Relaxed point defects in CdCa3O4 (P-3m1)

Each is one defect in a periodic cell, named by the atoms that it adds and removes. Nearby atoms may have rearranged, and its site needn't be the most stable one. Unless it was free, the lattice is the bulk crystal's, which may come from another functional.

One O vacancy (Ca81Cd27O107, charge +1, atomic moments summing to 0.6 μB), relaxed in HSE06:
215
Lattice="10.1082 0 0 5.0541 8.754 0 0 0 32.7937" pbc="T T T"
Cd 1.733 2.944 0.037
Cd 5.052 2.916 0.006
Cd 8.37 2.944 0.039
Cd 3.368 5.833 0.007
Cd 6.736 5.833 0.008
Cd 10.105 5.839 0.006
Cd 5.051 8.693 0.04
Cd 8.426 8.747 0.007
Cd 11.785 8.748 0.009
O 1.657 0.987 1.279
O 5.054 0.98 1.324
O 8.449 0.987 1.285
O 3.376 3.894 1.34
O 6.733 3.896 1.341
O 10.108 3.858 1.278
O 5.055 6.8 1.342
O 8.418 6.805 1.324
O 11.8 6.804 1.324
Cd 3.378 1.947 2.696
Cd 6.738 1.947 2.697
Cd 10.112 1.948 2.689
Cd 5.058 4.866 2.704
Cd 8.427 4.871 2.696
Cd 11.798 4.871 2.695
Cd 6.746 7.781 2.697
Cd 10.113 7.784 2.686
Cd 13.478 7.781 2.697
O 0.007 0.005 4.014
O 3.373 0.007 4.011
O 6.748 0.007 4.013
O 1.691 2.923 4.012
O 5.061 2.922 4.027
O 8.43 2.924 4.013
O 3.375 5.842 4.026
O 6.746 5.842 4.027
O 10.115 5.838 4.011
Ca 1.688 0.977 5.375
Ca 5.058 0.976 5.377
Ca 8.428 0.977 5.375
Ca 3.373 3.894 5.378
Ca 6.743 3.894 5.378
Ca 10.112 3.892 5.375
Ca 5.058 6.812 5.378
Ca 8.427 6.811 5.377
Ca 11.797 6.812 5.377
O 3.372 1.947 6.731
O 6.744 1.947 6.731
O 10.112 1.948 6.729
O 5.058 4.866 6.734
O 8.429 4.867 6.731
O 11.795 4.866 6.731
O 6.743 7.786 6.731
O 10.112 7.784 6.729
O 13.481 7.786 6.731
Ca 0.003 0.003 8.137
Ca 3.372 0.003 8.136
Ca 6.742 0.003 8.136
Ca 1.688 2.921 8.136
Ca 5.057 2.92 8.136
Ca 8.427 2.921 8.136
Ca 3.372 5.839 8.135
Ca 6.742 5.839 8.136
Ca 10.111 5.838 8.136
O 1.687 0.975 9.494
O 5.056 0.974 9.494
O 8.425 0.975 9.493
O 3.371 3.893 9.494
O 6.741 3.893 9.493
O 10.11 3.892 9.494
O 5.056 6.81 9.494
O 8.426 6.811 9.494
O 11.795 6.811 9.494
Ca 3.371 1.947 10.89
Ca 6.741 1.947 10.89
Ca 10.11 1.946 10.89
Ca 5.056 4.864 10.891
Ca 8.425 4.865 10.89
Ca 11.794 4.865 10.89
Ca 6.74 7.783 10.89
Ca 10.11 7.782 10.891
Ca 13.479 7.783 10.89
O 0.001 0.001 12.255
O 3.37 0.001 12.255
O 6.74 0.002 12.255
O 1.685 2.919 12.255
O 5.055 2.918 12.255
O 8.424 2.919 12.255
O 3.37 5.837 12.255
O 6.74 5.837 12.255
O 10.109 5.837 12.255
Ca 1.685 0.973 13.642
Ca 5.054 0.973 13.643
Ca 8.424 0.973 13.643
Ca 3.37 3.892 13.642
Ca 6.739 3.892 13.642
Ca 10.108 3.892 13.643
Ca 5.054 6.809 13.642
Ca 8.424 6.81 13.642
Ca 11.793 6.81 13.642
O 3.369 1.946 15.015
O 6.738 1.946 15.015
O 10.109 1.946 15.015
O 5.054 4.864 15.015
O 8.423 4.864 15.015
O 11.793 4.864 15.014
O 6.739 7.781 15.016
O 10.108 7.781 15.016
O 13.477 7.781 15.015
Ca 3.369 0 16.392
Ca 6.738 0 16.392
Ca 10.107 0 16.392
Ca 5.053 2.919 16.392
Ca 8.424 2.918 16.391
Ca 11.792 2.919 16.392
Ca 3.369 5.835 16.392
Ca 6.737 5.836 16.392
Ca 10.108 5.835 16.392
O 1.683 0.973 17.775
O 5.054 0.973 17.775
O 8.423 0.973 17.775
O 3.368 3.89 17.776
O 6.739 3.89 17.775
O 10.107 3.89 17.776
O 5.053 6.809 17.777
O 8.423 6.808 17.775
O 11.792 6.808 17.775
Ca 3.369 1.944 19.142
Ca 6.738 1.944 19.142
Ca 10.107 1.944 19.142
Ca 5.053 4.861 19.14
Ca 8.422 4.863 19.143
Ca 11.791 4.863 19.142
Ca 6.739 7.781 19.141
Ca 10.106 7.781 19.141
Ca 13.475 7.782 19.142
O 1.684 2.917 20.535
O 5.053 2.918 20.537
O 8.422 2.917 20.537
O 3.369 5.835 20.535
O 6.736 5.835 20.534
O 10.107 5.836 20.536
O 5.053 8.753 20.535
O 8.423 8.753 20.537
O 11.79 8.753 20.536
Ca 1.682 0.972 21.892
Ca 5.053 0.971 21.894
Ca 8.421 0.97 21.893
Ca 3.366 3.888 21.894
Ca 6.738 3.89 21.894
Ca 10.107 3.889 21.893
Ca 5.053 6.808 21.894
Ca 8.42 6.806 21.893
Ca 11.792 6.807 21.893
O 3.367 1.942 23.298
O 6.738 1.944 23.298
O 10.106 1.942 23.298
O 5.051 4.861 23.297
O 8.423 4.861 23.298
O 11.791 4.862 23.297
O 6.737 7.781 23.298
O 10.105 7.779 23.296
O 13.477 7.779 23.297
Ca 5.051 2.917 24.647
Ca 8.422 2.916 24.648
Ca 11.79 2.917 24.646
Ca 6.735 5.832 24.645
Ca 10.107 5.832 24.648
Ca 13.475 5.833 24.648
Ca 11.791 8.75 24.646
Ca 8.421 8.751 24.649
Ca 15.159 8.75 24.648
O 1.679 0.971 26.064
O 5.052 0.974 26.056
O 8.42 0.97 26.064
O 3.363 3.885 26.064
O 6.737 3.886 26.063
O 10.105 3.885 26.065
O 5.051 6.807 26.064
O 8.416 6.802 26.057
O 11.793 6.804 26.058
Ca 3.371 1.942 27.407
Ca 6.732 1.943 27.409
Ca 10.103 1.941 27.409
Ca 5.05 4.859 27.414
Ca 8.418 4.861 27.406
Ca 11.792 4.863 27.407
Ca 6.736 7.775 27.406
Ca 10.104 7.778 27.403
Ca 13.474 7.774 27.407
O 10.103 0.022 28.809
O 5.048 2.907 28.771
O 8.441 2.899 28.808
O 11.764 2.899 28.804
O 6.737 5.833 28.77
O 10.102 5.837 28.753
O 13.468 5.833 28.771
O 8.423 8.744 28.754
O 11.782 8.745 28.755
Cd 1.734 0.936 30.071
Cd 8.365 0.936 30.074
Cd 5.049 0.967 30.108
Cd 3.373 3.89 30.105
Cd 6.726 3.891 30.108
Cd 10.103 3.948 30.07
Cd 5.05 6.794 30.108
Cd 8.419 6.803 30.105
Cd 11.788 6.803 30.107
O 3.321 1.94 31.447
O 6.777 1.941 31.45
O 8.439 4.824 31.447
O 11.767 4.822 31.446
O 6.715 7.81 31.448
O 10.104 7.776 31.439
O 5.049 4.858 31.466
O 13.495 7.813 31.45

One O vacancy (Ca81Cd27O107), relaxed in HSE06:
215
Lattice="10.1082 0 0 5.0541 8.754 0 0 0 32.7937" pbc="T T T"
Cd 10.106 0.002 -0.002
Cd 5.051 2.916 0.002
Cd 8.424 2.914 -0.003
Cd 6.737 5.835 0.004
Cd 10.104 5.838 0.005
Cd 13.475 5.834 0.003
Cd 8.424 8.748 0.006
Cd 11.785 8.749 0.01
O 1.677 0.977 1.326
O 5.053 0.976 1.342
O 8.427 0.975 1.333
O 3.363 3.888 1.334
O 6.748 3.888 1.334
O 10.108 3.881 1.324
O 5.056 6.819 1.334
O 8.424 6.809 1.343
O 11.794 6.806 1.342
Cd 3.373 1.949 2.687
Cd 6.741 1.949 2.688
Cd 10.111 1.948 2.688
Cd 5.058 4.867 2.682
Cd 8.427 4.867 2.687
Cd 11.797 4.867 2.687
Cd 6.743 7.784 2.688
Cd 10.112 7.785 2.688
Cd 13.48 7.783 2.688
O 0.006 0.005 4.04
O 3.374 0.005 4.038
O 6.745 0.005 4.041
O 1.69 2.923 4.038
O 5.06 2.924 4.037
O 8.429 2.923 4.04
O 3.376 5.841 4.037
O 6.744 5.84 4.037
O 10.114 5.839 4.038
Ca 1.689 0.975 5.371
Ca 5.057 0.975 5.371
Ca 8.427 0.975 5.372
Ca 3.374 3.894 5.369
Ca 6.742 3.894 5.37
Ca 10.112 3.894 5.371
Ca 5.058 6.812 5.37
Ca 8.428 6.812 5.371
Ca 11.795 6.811 5.371
O 3.373 1.949 6.751
O 6.742 1.949 6.751
O 10.113 1.949 6.751
O 5.057 4.867 6.75
O 8.427 4.866 6.751
O 11.798 4.867 6.751
O 6.742 7.784 6.751
O 10.113 7.785 6.752
O 13.481 7.783 6.751
Ca 0.002 0.003 8.131
Ca 3.373 0.002 8.131
Ca 6.742 0.003 8.132
Ca 1.688 2.921 8.132
Ca 5.057 2.921 8.131
Ca 8.426 2.92 8.132
Ca 3.373 5.839 8.132
Ca 6.741 5.838 8.132
Ca 10.111 5.839 8.131
O 1.687 0.974 9.513
O 5.056 0.975 9.512
O 8.426 0.975 9.514
O 3.372 3.892 9.513
O 6.741 3.892 9.513
O 10.11 3.893 9.512
O 5.057 6.811 9.513
O 8.426 6.811 9.512
O 11.794 6.81 9.513
Ca 3.371 1.947 10.89
Ca 6.74 1.946 10.891
Ca 10.11 1.948 10.891
Ca 5.055 4.865 10.89
Ca 8.425 4.865 10.89
Ca 11.795 4.864 10.891
Ca 6.741 7.781 10.891
Ca 10.109 7.783 10.891
Ca 13.479 7.782 10.89
O 0.001 0.001 12.27
O 3.37 0.002 12.271
O 6.74 0.001 12.271
O 1.686 2.919 12.27
O 5.055 2.92 12.271
O 8.424 2.92 12.27
O 3.37 5.837 12.271
O 6.739 5.836 12.271
O 10.109 5.837 12.27
Ca 1.684 0.974 13.644
Ca 5.055 0.974 13.643
Ca 8.425 0.974 13.643
Ca 3.369 3.891 13.645
Ca 6.74 3.89 13.645
Ca 10.109 3.891 13.643
Ca 5.055 6.81 13.644
Ca 8.424 6.809 13.644
Ca 11.793 6.809 13.644
O 3.369 1.945 15.023
O 6.739 1.944 15.023
O 10.108 1.946 15.023
O 5.054 4.864 15.022
O 8.424 4.864 15.022
O 11.792 4.864 15.023
O 6.739 7.782 15.023
O 10.108 7.782 15.022
O 13.477 7.783 15.022
Ca 0 0 16.396
Ca 3.369 -0.001 16.397
Ca 1.684 2.918 16.396
Ca 5.054 2.919 16.396
Ca 8.422 2.919 16.396
Ca 3.369 5.837 16.396
Ca 6.739 5.836 16.396
Ca 10.107 5.838 16.397
Ca 11.792 8.753 16.398
O 1.683 0.972 17.772
O 5.053 0.974 17.773
O 8.423 0.973 17.772
O 3.368 3.891 17.773
O 6.738 3.891 17.773
O 10.108 3.89 17.772
O 5.054 6.809 17.772
O 8.421 6.808 17.774
O 11.793 6.807 17.773
Ca 3.367 1.944 19.148
Ca 6.738 1.945 19.148
Ca 10.107 1.946 19.149
Ca 5.053 4.864 19.147
Ca 8.423 4.862 19.148
Ca 11.791 4.862 19.149
Ca 6.737 7.782 19.149
Ca 10.107 7.781 19.148
Ca 13.477 7.781 19.148
O 3.368 0 20.525
O 6.739 0 20.524
O 10.106 0 20.525
O 1.684 2.917 20.525
O 5.052 2.918 20.523
O 8.422 2.917 20.525
O 3.368 5.835 20.524
O 6.738 5.835 20.524
O 10.106 5.835 20.524
Ca 1.682 0.972 21.903
Ca 5.053 0.972 21.9
Ca 8.422 0.972 21.903
Ca 3.367 3.889 21.902
Ca 6.737 3.889 21.901
Ca 10.107 3.89 21.902
Ca 5.052 6.809 21.901
Ca 8.423 6.808 21.902
Ca 11.79 6.808 21.901
O 3.369 1.944 23.282
O 6.735 1.945 23.282
O 10.106 1.945 23.283
O 5.052 4.863 23.281
O 8.42 4.862 23.282
O 11.793 4.863 23.283
O 6.737 7.779 23.282
O 10.107 7.782 23.284
O 13.475 7.778 23.282
Ca 6.738 0 24.662
Ca 1.683 2.916 24.662
Ca 5.052 2.918 24.661
Ca 8.42 2.916 24.661
Ca 3.369 5.834 24.662
Ca 6.735 5.834 24.661
Ca 10.106 5.834 24.66
Ca 8.42 8.753 24.661
Ca 15.16 8.752 24.66
O 1.681 0.97 26.045
O 5.051 0.971 26.044
O 8.422 0.971 26.047
O 3.366 3.888 26.044
O 6.738 3.888 26.046
O 10.104 3.89 26.044
O 5.052 6.809 26.046
O 8.421 6.807 26.042
O 11.79 6.807 26.045
Ca 3.367 1.943 27.422
Ca 6.735 1.943 27.424
Ca 10.108 1.945 27.418
Ca 5.052 4.862 27.423
Ca 8.421 4.866 27.422
Ca 11.791 4.862 27.422
Ca 6.74 7.778 27.422
Ca 10.105 7.78 27.424
Ca 13.474 7.779 27.424
O 3.362 0 28.755
O 10.106 0.007 28.77
O 5.05 2.914 28.752
O 8.429 2.911 28.769
O 11.78 2.91 28.767
O 6.735 5.833 28.752
O 10.105 5.829 28.754
O 13.472 5.834 28.752
O 11.792 8.753 28.757
Cd 1.687 0.963 30.113
Cd 5.049 0.97 30.115
Cd 8.415 0.967 30.119
Cd 3.371 3.891 30.109
Cd 6.728 3.892 30.112
Cd 10.102 3.898 30.111
Cd 5.051 6.798 30.112
Cd 8.419 6.805 30.111
Cd 11.788 6.805 30.114
O 3.346 1.94 31.446
O 11.778 4.844 31.446
O 8.424 4.85 31.447
O 6.729 7.786 31.448
O 10.103 7.777 31.447
O 6.75 1.941 31.452
O 5.049 4.86 31.455
O 13.479 7.791 31.452
Cd 11.787 2.914 32.789
